Relaxed structures: P42/mnm IrO2(101) on F-43m CdS(110)

4 cells of IrO2(101) on 4 of CdS(110), with [1-1-1] along [1-1-2]; the film is strained by +2.3% and −2.9% in the plane and +0.4% along its normal. The learned potential PET-MAD placed the film on the substrate, for up to three pairs of terminations. DFT then relaxed up to 6 Å on each side of the interface, with the rest of the substrate held and the rest of the film rigid, and the same atoms of each slab alone.

The interface (44 Cd, 40 Ir, 80 O and 44 S atoms), relaxed in r2SCAN+rVV10:
208
Lattice="4.1451 5.862 0 -12.4352 5.862 0 0 0 48" pbc="T T F"
S -2.065 1.59 6.895
S -10.355 7.452 6.895
S -6.21 7.452 6.895
S -2.065 7.452 6.895
Cd 0.007 0.443 7.543
Cd -8.283 6.305 7.543
Cd -4.138 6.305 7.543
Cd 0.007 6.305 7.543
Cd -6.213 2.965 8.992
Cd -2.067 2.965 8.992
Cd 2.078 2.965 8.992
Cd -6.213 8.827 8.992
S -8.285 4.418 9.161
S -4.14 4.418 9.161
S 0.005 4.418 9.161
S -8.285 10.28 9.161
S -2.069 1.511 11.132
S -10.359 7.373 11.132
S -6.214 7.373 11.132
S -2.069 7.373 11.132
Cd 0.003 0.048 11.226
Cd -8.287 5.91 11.226
Cd -4.142 5.91 11.226
Cd 0.003 5.91 11.226
Cd -6.218 2.931 13.237
Cd -2.073 2.931 13.237
Cd 2.072 2.931 13.237
S -8.29 4.396 13.237
S -4.145 4.396 13.237
S 0 4.396 13.237
Cd -6.218 8.793 13.237
S -8.29 10.258 13.237
Cd 0 0 15.309
S -2.072 1.466 15.309
Cd -8.29 5.862 15.309
Cd -4.145 5.862 15.309
Cd 0 5.862 15.309
S -10.363 7.327 15.309
S -6.218 7.327 15.309
S -2.073 7.327 15.309
Cd -6.218 2.931 17.382
Cd -2.073 2.931 17.382
Cd 2.072 2.931 17.382
S -8.29 4.396 17.382
S -4.145 4.396 17.382
S 0 4.396 17.382
Cd -6.218 8.793 17.382
S -8.29 10.258 17.382
Cd 0 0 19.454
S -2.072 1.466 19.454
Cd -8.29 5.862 19.454
Cd -4.145 5.862 19.454
Cd 0 5.862 19.454
S -10.363 7.327 19.454
S -6.218 7.327 19.454
S -2.073 7.327 19.454
Cd -6.218 2.931 21.527
Cd -2.073 2.931 21.527
Cd 2.072 2.931 21.527
S -8.29 4.396 21.527
S -4.145 4.396 21.527
S 0 4.396 21.527
Cd -6.218 8.793 21.527
S -8.29 10.258 21.527
Cd -8.508 6.064 23.427
Cd 0.04 0.204 23.453
S -6.219 7.194 23.53
Cd -3.997 5.922 23.553
S -1.903 7.346 23.609
S -2.152 1.489 23.692
Cd 0.072 5.707 23.653
S -10.415 7.609 23.762
S -8.326 4.106 25.065
Cd -5.897 3.395 25.271
Cd -6.411 8.789 25.474
S -8.194 10.458 25.509
S -0.279 4.203 25.736
S -3.801 4.628 25.761
Cd -2.222 2.515 26.116
Cd 2.119 3.496 26.291
Cd -8.069 5.473 27.012
Cd -0.877 6.197 27.11
Cd 0.304 0.491 27.426
Cd -4.16 6.66 27.37
S 1.958 6.128 27.54
S -9.852 7.211 27.57
S -6.525 7.376 27.606
S -2.205 8.411 27.652
O 0.755 2.559 29.051
O -0.25 6.808 29.112
O -9.091 9.632 29.133
O -6.367 9.905 29.104
O -1.925 2.451 29.211
O -8.027 5.176 29.164
O -5.302 5.338 29.16
O -2.896 6.415 29.232
Ir 1.541 6.587 29.801
Ir -9.911 8.002 29.782
Ir -6.707 6.466 29.857
Ir -1.667 7.816 29.906
Ir -4.734 9.489 29.936
Ir -7.835 10.777 29.891
Ir -0.555 3.517 29.972
Ir -3.719 4.904 30.069
O 0.827 4.84 30.642
O -10.637 6.309 30.627
O -8.133 7.591 30.633
O -4.495 3.258 30.724
O 3.264 6.127 30.666
O -5.442 7.772 30.665
O -3.011 8.963 30.739
O -1.951 4.538 30.834
O -2.684 1.455 31.712
O -8.871 4.428 31.72
O -6.418 5.732 31.718
O -9.897 8.847 31.651
O -0.158 2.85 31.761
O -3.698 5.85 31.771
O -1.238 7.152 31.767
O -7.447 10.197 31.767
Ir -8.154 8.473 32.445
Ir -0.903 1.146 32.472
Ir -4.04 2.555 32.513
Ir -7.117 4.054 32.496
Ir 1.211 4.107 32.474
Ir -1.937 5.497 32.544
Ir -10.222 5.588 32.461
Ir -5.066 7.01 32.485
O -5.385 3.681 33.322
O -2.692 3.849 33.297
O -0.175 5.163 33.322
O 2.534 5.359 33.276
O -11.578 6.666 33.296
O -8.873 6.828 33.263
O -6.411 8.112 33.3
O -3.714 8.272 33.285
O -3.6 1.855 34.31
O -0.908 2.056 34.257
O 1.583 3.33 34.282
O -9.829 4.807 34.281
O -7.121 4.995 34.256
O -4.652 6.262 34.294
O -1.942 6.453 34.279
O -8.164 9.377 34.251
Ir 0.837 1.674 35.078
Ir -2.273 3.14 35.078
Ir -5.381 4.605 35.078
Ir 2.909 4.606 35.078
Ir -8.49 6.071 35.078
Ir -0.2 6.07 35.078
Ir -3.309 7.537 35.078
Ir -6.417 9.001 35.078
O -6.137 2.956 35.876
O -3.649 4.186 35.905
O -0.956 4.422 35.876
O 1.532 5.651 35.905
O -12.355 5.887 35.876
O -9.867 7.117 35.905
O -7.174 7.353 35.876
O -4.686 8.582 35.905
O -1.869 2.382 36.879
O 0.832 2.568 36.853
O -8.087 5.313 36.879
O -5.386 5.499 36.853
O -2.905 6.779 36.879
O -0.205 6.965 36.853
O -9.123 9.71 36.879
O -6.422 9.896 36.853
Ir -0.522 3.644 37.687
Ir -3.639 5.146 37.675
Ir -6.74 6.575 37.687
Ir 1.543 6.611 37.675
Ir -1.558 8.041 37.687
Ir -9.856 8.077 37.675
Ir -4.675 9.542 37.675
Ir -7.776 10.972 37.687
O -4.338 3.453 38.425
O -1.874 4.784 38.445
O 0.843 4.918 38.425
O 3.307 6.25 38.445
O -10.556 6.384 38.425
O -8.092 7.715 38.445
O -5.375 7.849 38.425
O -2.91 9.181 38.445
O -2.565 1.671 39.444
O -8.783 4.602 39.444
O -3.601 6.068 39.444
O -9.819 8.999 39.444
O -0.09 2.915 39.504
O -6.308 5.846 39.504
O -1.126 7.312 39.504
O -7.344 10.243 39.504
Ir -0.769 1.167 40.243
Ir -3.916 2.859 40.24
Ir -6.987 4.098 40.243
Ir 1.265 4.324 40.24
Ir -1.805 5.564 40.243
Ir -10.134 5.79 40.24
Ir -4.953 7.255 40.24
Ir -8.023 8.495 40.243
O -2.61 4 41.005
O 2.571 5.465 41.005
O -8.828 6.931 41.005
O -3.647 8.396 41.005
O -5.332 3.797 41.083
O -0.151 5.263 41.083
O -11.55 6.728 41.083
O -6.368 8.194 41.083

The strained slab of P42/mnm IrO2(101) alone (40 Ir and 80 O atoms), relaxed in r2SCAN+rVV10:
120
Lattice="4.1451 5.862 0 -12.4352 5.862 0 0 0 25.6" pbc="T T F"
O 0.831 2.485 6.848
O -5.387 5.416 6.847
O -0.205 6.882 6.848
O -6.423 9.813 6.847
O -1.884 2.25 6.923
O -8.102 5.181 6.923
O -2.92 6.646 6.923
O -9.138 9.577 6.923
Ir -3.739 5.074 7.647
Ir 1.443 6.539 7.647
Ir -9.956 8.005 7.647
Ir -4.775 9.47 7.647
Ir -0.605 3.41 7.652
Ir -6.822 6.341 7.652
Ir -1.641 7.806 7.652
Ir -7.859 10.737 7.652
O -4.439 3.349 8.384
O -1.956 4.576 8.443
O 0.743 4.814 8.384
O 3.225 6.041 8.443
O -10.656 6.28 8.384
O -8.174 7.507 8.443
O -5.475 7.745 8.384
O -2.992 8.972 8.443
O -2.636 1.484 9.433
O -8.853 4.415 9.433
O -3.672 5.881 9.433
O -9.89 8.812 9.433
O -0.162 2.807 9.464
O -6.379 5.738 9.464
O -1.198 7.204 9.464
O -7.416 10.135 9.464
Ir -0.882 1.112 10.208
Ir -4 2.621 10.195
Ir -7.1 4.043 10.208
Ir 1.182 4.086 10.196
Ir -1.919 5.508 10.208
Ir -10.217 5.552 10.195
Ir -5.036 7.017 10.196
Ir -8.136 8.439 10.208
O -5.356 3.697 11.036
O -2.657 3.873 11.003
O -0.175 5.162 11.036
O 2.524 5.338 11.003
O -11.573 6.628 11.036
O -8.875 6.804 11.003
O -6.392 8.094 11.036
O -3.693 8.269 11.003
O -3.588 1.859 12.008
O -0.889 2.054 11.978
O 1.593 3.325 12.008
O -9.806 4.79 12.008
O -7.106 4.986 11.978
O -4.625 6.256 12.008
O -1.925 6.451 11.978
O -8.143 9.382 11.978
Ir 0.853 1.668 12.798
Ir -2.256 3.134 12.798
Ir -5.365 4.599 12.798
Ir 2.925 4.6 12.798
Ir -8.474 6.065 12.798
Ir -0.183 6.064 12.798
Ir -3.292 7.531 12.798
Ir -6.401 8.995 12.798
O -6.121 2.95 13.596
O -3.633 4.179 13.625
O -0.94 4.416 13.596
O 1.548 5.645 13.625
O -12.339 5.881 13.596
O -9.851 7.111 13.625
O -7.157 7.347 13.596
O -4.669 8.576 13.625
O -1.853 2.376 14.599
O 0.848 2.562 14.573
O -8.07 5.307 14.599
O -5.37 5.493 14.573
O -2.889 6.772 14.599
O -0.188 6.959 14.573
O -9.107 9.703 14.599
O -6.406 9.89 14.573
Ir -0.506 3.638 15.407
Ir -3.622 5.139 15.395
Ir -6.723 6.569 15.407
Ir 1.559 6.605 15.395
Ir -1.542 8.035 15.407
Ir -9.84 8.07 15.395
Ir -4.659 9.536 15.395
Ir -7.76 10.966 15.407
O -4.322 3.447 16.145
O 0.859 4.912 16.145
O -10.54 6.378 16.145
O -5.358 7.843 16.145
O -1.858 4.778 16.165
O 3.324 6.244 16.165
O -8.075 7.709 16.165
O -2.894 9.175 16.165
O -2.549 1.665 17.164
O -0.074 2.909 17.224
O -8.766 4.596 17.164
O -6.291 5.84 17.224
O -3.585 6.062 17.164
O -1.11 7.306 17.224
O -9.803 8.993 17.164
O -7.328 10.237 17.224
Ir -0.753 1.161 17.963
Ir -3.9 2.853 17.96
Ir -6.97 4.092 17.963
Ir 1.281 4.318 17.96
Ir -1.789 5.558 17.963
Ir -10.118 5.784 17.96
Ir -4.936 7.249 17.96
Ir -8.007 8.489 17.963
O -2.594 3.994 18.726
O 2.587 5.459 18.726
O -8.812 6.925 18.726
O -3.63 8.39 18.726
O -5.316 3.791 18.803
O -0.134 5.256 18.803
O -11.533 6.722 18.803
O -6.352 8.187 18.803
